Relaxed surfaces of Pd18S13P23 (P1)

Miller indices refer to the conventional cell with roughly a = 8.2 Å, b = 12.9 Å, c = 9.8 Å, alpha = 95.5°, beta = 94.3°, gamma = 71.4°. A slab's termination, or an adsorbate's site, needn't be the most stable one. Unless it was free, the lattice is the bulk crystal's, which may come from another functional.

A (001) slab (23 P, 18 Pd and 13 S atoms), relaxed in RPBE with the first 30 atoms held:
54
Lattice="8.1751 0 0 4.0311 12.2641 0 0 0 21.4871" pbc="T T F"
S 6.891 0.369 5.814
S 3.717 1.28 5.826
S 2.792 4.463 5.807
S 7.79 5.368 5.819
S 6.861 8.536 5.823
S 3.683 9.453 5.817
Pd 4.838 3.34 6.375
Pd 8.923 3.326 6.377
Pd 4.814 7.408 6.383
Pd 8.912 7.419 6.385
Pd 4.801 11.503 6.377
Pd 8.876 11.486 6.374
P 1.796 1.288 6.68
P 6.869 2.273 6.793
P 5.885 5.376 6.796
P 2.774 6.361 6.793
P 9.952 9.463 6.792
P 6.842 10.436 6.801
S 2.069 1.075 9.024
P 7.145 2.041 9.02
P 6.136 5.114 9.024
P 3.053 6.126 9.016
P 10.196 9.206 9.014
P 7.122 10.218 9.032
Pd 0.009 0.008 9.435
Pd 4.118 0.018 9.447
Pd 4.087 4.082 9.439
Pd 8.176 4.074 9.443
Pd 4.061 8.18 9.417
Pd 8.15 8.185 9.439
P 5.142 2.063 9.946
P 2.052 3.102 9.88
P 9.184 6.144 9.901
P 6.099 7.16 9.894
P 5.071 10.224 9.904
P 10.177 11.255 9.888
P 9.448 5.889 12.123
P 6.323 6.873 12.108
P 5.322 9.986 12.119
P 10.414 10.974 12.118
P 5.437 1.823 12.166
S 2.196 2.772 12.165
Pd 3.378 0.747 12.547
Pd 3.324 4.848 12.513
Pd 3.271 8.927 12.495
Pd 7.349 8.927 12.514
Pd 7.454 0.773 12.567
Pd 7.428 4.824 12.552
S 5.377 3.726 13.116
S 4.396 6.879 13.057
S 9.41 7.805 13.075
S 8.493 10.979 13.062
S 5.34 11.894 13.097
P 8.487 2.808 13.218

A (001) slab (23 P, 18 Pd and 13 S atoms), relaxed in RPBE with the first 24 atoms held:
54
Lattice="8.1751 0 0 4.0311 12.2641 0 0 0 21.4871" pbc="T T F"
P 8.476 2.815 5.803
S 5.367 3.731 5.912
S 5.33 11.898 5.931
S 4.39 6.885 5.972
S 9.4 7.809 5.952
S 8.485 10.986 5.963
Pd 3.368 0.753 6.477
Pd 7.444 0.78 6.459
Pd 7.418 4.831 6.473
Pd 3.313 4.855 6.511
Pd 3.261 8.932 6.529
Pd 7.34 8.934 6.51
P 5.426 1.827 6.866
S 2.188 2.78 6.858
P 9.437 5.895 6.91
P 6.316 6.881 6.923
P 5.312 9.99 6.912
P 10.406 10.98 6.909
P 5.136 2.061 9.094
P 2.05 3.121 9.141
P 9.178 6.145 9.141
P 6.101 7.165 9.146
P 5.067 10.223 9.136
P 10.179 11.258 9.146
Pd 0.008 0.014 9.584
Pd 4.114 0.02 9.569
Pd 4.085 4.087 9.586
Pd 8.17 4.077 9.586
Pd 4.057 8.183 9.61
Pd 8.148 8.19 9.589
S 2.072 1.104 10.023
P 7.131 2.041 10.044
P 6.132 5.126 10.04
P 3.041 6.126 10.048
P 7.11 10.222 10.034
P 10.194 9.219 10.054
P 6.844 2.286 12.262
P 5.866 5.396 12.26
P 2.748 6.374 12.261
P 9.934 9.483 12.266
P 6.817 10.451 12.256
P 1.778 1.307 12.367
Pd 8.899 3.341 12.677
Pd 4.816 3.357 12.676
Pd 4.791 7.424 12.668
Pd 8.889 7.437 12.665
Pd 4.781 11.523 12.676
Pd 8.853 11.503 12.682
S 6.868 0.385 13.245
S 3.694 1.296 13.235
S 2.768 4.476 13.247
S 7.77 5.386 13.239
S 6.838 8.55 13.23
S 3.664 9.472 13.241

A (001) slab with H added as an adsorbate (1 H, 23 P, 18 Pd and 13 S atoms), relaxed in RPBE with the first 24 atoms held:
55
Lattice="8.1751 0 0 4.0311 12.2641 0 0 0 21.4871" pbc="T T F"
P 8.476 2.815 5.803
S 5.367 3.731 5.912
S 5.33 11.898 5.931
S 4.39 6.885 5.972
S 9.4 7.809 5.952
S 8.485 10.986 5.963
Pd 3.368 0.753 6.477
Pd 7.444 0.78 6.459
Pd 7.418 4.831 6.473
Pd 3.313 4.855 6.511
Pd 3.261 8.932 6.529
Pd 7.34 8.934 6.51
P 5.426 1.827 6.866
S 2.188 2.78 6.858
P 9.437 5.895 6.91
P 6.316 6.881 6.923
P 5.312 9.99 6.912
P 10.406 10.98 6.909
P 5.136 2.061 9.094
P 2.05 3.121 9.141
P 9.178 6.145 9.141
P 6.101 7.165 9.146
P 5.067 10.223 9.136
P 10.179 11.258 9.146
Pd 0.015 0.023 9.548
Pd 4.112 0.033 9.553
Pd 4.089 4.093 9.562
Pd 8.171 4.081 9.577
Pd 4.056 8.179 9.606
Pd 8.142 8.194 9.591
S 2.068 1.147 9.953
P 6.133 5.119 10.026
P 3.043 6.12 10.042
P 10.19 9.216 10.031
P 7.109 10.247 10.037
P 7.154 2.038 10.056
P 5.866 5.372 12.234
P 9.927 9.472 12.236
P 6.893 2.269 12.306
P 2.748 6.353 12.256
P 6.821 10.474 12.27
Pd 4.789 7.403 12.643
Pd 8.886 7.43 12.64
Pd 4.847 3.328 12.714
Pd 8.867 11.492 12.713
Pd 8.91 3.332 12.837
Pd 4.794 11.503 12.788
S 7.771 5.394 13.201
S 6.841 8.541 13.204
S 3.667 9.442 13.194
S 6.877 0.351 13.273
P 1.71 1.282 13.329
S 2.797 4.475 13.293
S 3.859 1.273 13.486
H 1.454 1.258 14.738

A (001) slab with H added as an adsorbate (1 H, 23 P, 18 Pd and 13 S atoms), relaxed in RPBE with the first 30 atoms held:
55
Lattice="8.1751 0 0 4.0311 12.2641 0 0 0 21.4871" pbc="T T F"
S 6.891 0.369 5.814
S 3.717 1.28 5.826
S 2.792 4.463 5.807
S 7.79 5.368 5.819
S 6.861 8.536 5.823
S 3.683 9.453 5.817
Pd 4.838 3.34 6.375
Pd 8.923 3.326 6.377
Pd 4.814 7.408 6.383
Pd 8.912 7.419 6.385
Pd 4.801 11.503 6.377
Pd 8.876 11.486 6.374
P 1.796 1.288 6.68
P 6.869 2.273 6.793
P 5.885 5.376 6.796
P 2.774 6.361 6.793
P 9.952 9.463 6.792
P 6.842 10.436 6.801
S 2.069 1.075 9.024
P 7.145 2.041 9.02
P 6.136 5.114 9.024
P 3.053 6.126 9.016
P 10.196 9.206 9.014
P 7.122 10.218 9.032
Pd 0.009 0.008 9.435
Pd 4.118 0.018 9.447
Pd 4.087 4.082 9.439
Pd 8.176 4.074 9.443
Pd 4.061 8.18 9.417
Pd 8.15 8.185 9.439
P 2.042 3.111 9.842
P 9.191 6.147 9.906
P 6.1 7.157 9.892
P 5.079 10.226 9.914
P 10.178 11.254 9.89
P 5.147 2.059 9.959
S 2.336 2.735 12.146
P 9.492 5.899 12.126
P 6.344 6.875 12.104
P 5.361 9.966 12.132
P 10.429 10.927 12.114
P 5.446 1.786 12.184
Pd 3.363 4.838 12.545
Pd 7.451 4.838 12.528
Pd 3.32 8.907 12.513
Pd 7.396 8.905 12.526
Pd 3.406 0.702 12.616
Pd 7.471 0.714 12.557
P 8.476 2.781 12.982
S 5.43 3.696 13.14
S 4.452 6.873 13.092
S 9.447 7.793 13.097
S 8.54 10.932 13.098
S 5.353 11.847 13.154
H 8.951 2.782 14.332

A (001) slab (23 P, 18 Pd and 13 S atoms), relaxed in RPBE with the first 24 atoms held:
54
Lattice="8.1751 0 0 4.0311 12.2641 0 0 0 21.4871" pbc="T T F"
P 8.476 2.815 5.803
S 5.367 3.731 5.912
S 5.33 11.898 5.931
S 4.39 6.885 5.972
S 9.4 7.809 5.952
S 8.485 10.986 5.963
Pd 3.368 0.753 6.477
Pd 7.444 0.78 6.459
Pd 7.418 4.831 6.473
Pd 3.313 4.855 6.511
Pd 3.261 8.932 6.529
Pd 7.34 8.934 6.51
P 5.426 1.827 6.866
S 2.188 2.78 6.858
P 9.437 5.895 6.91
P 6.316 6.881 6.923
P 5.312 9.99 6.912
P 10.406 10.98 6.909
P 5.136 2.061 9.094
P 2.05 3.121 9.141
P 9.178 6.145 9.141
P 6.101 7.165 9.146
P 5.067 10.223 9.136
P 10.179 11.258 9.146
Pd 0.015 0.021 9.554
Pd 4.111 0.031 9.55
Pd 4.089 4.091 9.573
Pd 8.172 4.082 9.582
Pd 4.056 8.18 9.609
Pd 8.144 8.193 9.591
S 2.066 1.14 9.951
P 7.149 2.039 10.044
P 6.135 5.123 10.037
P 3.041 6.122 10.046
P 10.192 9.218 10.042
P 7.111 10.243 10.027
P 5.866 5.396 12.25
P 6.87 2.278 12.277
P 2.743 6.37 12.258
P 9.925 9.479 12.251
P 6.808 10.466 12.25
Pd 4.833 3.354 12.699
Pd 4.784 7.424 12.652
Pd 8.881 7.439 12.652
Pd 8.852 11.501 12.69
Pd 8.906 3.335 12.808
Pd 4.79 11.521 12.765
P 1.715 1.297 13.095
S 6.852 0.37 13.247
S 7.757 5.407 13.233
S 6.834 8.554 13.21
S 3.652 9.455 13.227
S 3.785 1.29 13.346
S 2.784 4.503 13.292

A (001) slab with S added as an adsorbate (23 P, 18 Pd and 14 S atoms), relaxed in RPBE with the first 30 atoms held:
55
Lattice="8.1751 0 0 4.0311 12.2641 0 0 0 21.4871" pbc="T T F"
S 6.891 0.369 5.814
S 3.717 1.28 5.826
S 2.792 4.463 5.807
S 7.79 5.368 5.819
S 6.861 8.536 5.823
S 3.683 9.453 5.817
Pd 4.838 3.34 6.375
Pd 8.923 3.326 6.377
Pd 4.814 7.408 6.383
Pd 8.912 7.419 6.385
Pd 4.801 11.503 6.377
Pd 8.876 11.486 6.374
P 1.796 1.288 6.68
P 6.869 2.273 6.793
P 5.885 5.376 6.796
P 2.774 6.361 6.793
P 9.952 9.463 6.792
P 6.842 10.436 6.801
S 2.069 1.075 9.024
P 7.145 2.041 9.02
P 6.136 5.114 9.024
P 3.053 6.126 9.016
P 10.196 9.206 9.014
P 7.122 10.218 9.032
Pd 0.009 0.008 9.435
Pd 4.118 0.018 9.447
Pd 4.087 4.082 9.439
Pd 8.176 4.074 9.443
Pd 4.061 8.18 9.417
Pd 8.15 8.185 9.439
P 5.145 2.061 9.942
P 2.049 3.115 9.885
P 9.185 6.147 9.904
P 6.098 7.161 9.894
P 5.071 10.225 9.905
P 10.178 11.255 9.884
S 2.266 2.766 12.064
P 9.439 5.891 12.123
P 6.307 6.883 12.11
P 5.315 9.991 12.123
P 10.403 10.961 12.113
P 5.426 1.816 12.16
Pd 3.383 0.743 12.517
Pd 3.325 4.848 12.492
Pd 3.263 8.923 12.499
Pd 7.342 8.927 12.52
Pd 7.433 0.758 12.602
Pd 7.404 4.834 12.569
S 5.355 3.727 13.116
S 4.384 6.88 13.062
S 9.403 7.802 13.08
S 8.489 10.972 13.063
S 5.34 11.89 13.11
P 8.375 2.808 13.282
S 9.015 2.832 15.136

A (001) slab with S added as an adsorbate (23 P, 18 Pd and 14 S atoms), relaxed in RPBE with the first 24 atoms held:
55
Lattice="8.1751 0 0 4.0311 12.2641 0 0 0 21.4871" pbc="T T F"
P 8.476 2.815 5.803
S 5.367 3.731 5.912
S 5.33 11.898 5.931
S 4.39 6.885 5.972
S 9.4 7.809 5.952
S 8.485 10.986 5.963
Pd 3.368 0.753 6.477
Pd 7.444 0.78 6.459
Pd 7.418 4.831 6.473
Pd 3.313 4.855 6.511
Pd 3.261 8.932 6.529
Pd 7.34 8.934 6.51
P 5.426 1.827 6.866
S 2.188 2.78 6.858
P 9.437 5.895 6.91
P 6.316 6.881 6.923
P 5.312 9.99 6.912
P 10.406 10.98 6.909
P 5.136 2.061 9.094
P 2.05 3.121 9.141
P 9.178 6.145 9.141
P 6.101 7.165 9.146
P 5.067 10.223 9.136
P 10.179 11.258 9.146
Pd 0.017 0.023 9.555
Pd 4.111 0.033 9.557
Pd 4.09 4.094 9.565
Pd 8.171 4.078 9.587
Pd 4.056 8.18 9.596
Pd 8.141 8.195 9.587
S 2.067 1.152 9.968
P 6.134 5.123 10.038
P 3.044 6.125 10.035
P 10.192 9.214 10.023
P 7.105 10.245 10.038
P 7.147 2.033 10.058
P 5.865 5.397 12.247
P 2.753 6.374 12.247
P 9.93 9.487 12.223
P 6.867 2.268 12.29
P 6.816 10.488 12.269
Pd 4.79 7.431 12.633
Pd 8.888 7.447 12.641
Pd 4.842 3.352 12.716
Pd 8.863 11.512 12.661
Pd 4.798 11.53 12.802
Pd 8.89 3.33 12.889
S 6.853 0.359 13.25
S 7.75 5.427 13.241
S 6.843 8.561 13.21
S 3.666 9.463 13.188
S 2.807 4.512 13.283
P 1.733 1.284 13.429
S 3.89 1.273 13.474
S 1.136 1.987 15.218
